Relaxed crystal structures

Ho2Pt2O7 (Fd-3m), relaxed in r2SCAN:
{"group": "Fd-3m", "origin": 2, "cell": {"a": 10.152}, "sites": [["Ho", "16c", 0, 0, 0], ["Pt", "16d", 0.5, 0.5, 0.5], ["O", "8a", 0.125, 0.125, 0.125], ["O", "48f", 0.4092, 0.125, 0.125]]}

Pr2Sn2O7 (Fd-3m), relaxed in r2SCAN:
{"group": "Fd-3m", "origin": 2, "cell": {"a": 10.667}, "sites": [["Pr", "16c", 0, 0, 0], ["Sn", "16d", 0.5, 0.5, 0.5], ["O", "8a", 0.125, 0.125, 0.125], ["O", "48f", 0.4186, 0.125, 0.125]]}

Pr2Zr2O7 (Fd-3m), relaxed in r2SCAN:
{"group": "Fd-3m", "origin": 2, "cell": {"a": 10.756}, "sites": [["Pr", "16c", 0, 0, 0], ["Zr", "16d", 0.5, 0.5, 0.5], ["O", "8a", 0.125, 0.125, 0.125], ["O", "48f", 0.4169, 0.125, 0.125]]}

Sc2Si2O7 (Fd-3m), relaxed in r2SCAN:
{"group": "Fd-3m", "origin": 2, "cell": {"a": 9.286}, "sites": [["Sc", "16c", 0, 0, 0], ["Si", "16d", 0.5, 0.5, 0.5], ["O", "8a", 0.125, 0.125, 0.125], ["O", "48f", 0.426, 0.125, 0.125]]}

Y2Ti2O7 (Fd-3m), relaxed in r2SCAN:
{"group": "Fd-3m", "origin": 2, "cell": {"a": 10.095}, "sites": [["Y", "16c", 0, 0, 0], ["Ti", "16d", 0.5, 0.5, 0.5], ["O", "8a", 0.125, 0.125, 0.125], ["O", "48f", 0.4205, 0.125, 0.125]]}

Y2Ge2O7 (Fd-3m), relaxed in r2SCAN:
{"group": "Fd-3m", "origin": 2, "cell": {"a": 9.926}, "sites": [["Y", "16c", 0, 0, 0], ["Ge", "16d", 0.5, 0.5, 0.5], ["O", "8a", 0.125, 0.125, 0.125], ["O", "48f", 0.4234, 0.125, 0.125]]}

Y2Si2O7 (Fd-3m), relaxed in r2SCAN:
{"group": "Fd-3m", "origin": 2, "cell": {"a": 9.618}, "sites": [["Y", "16c", 0, 0, 0], ["Si", "16d", 0.5, 0.5, 0.5], ["O", "8a", 0.125, 0.125, 0.125], ["O", "48f", 0.4305, 0.125, 0.125]]}
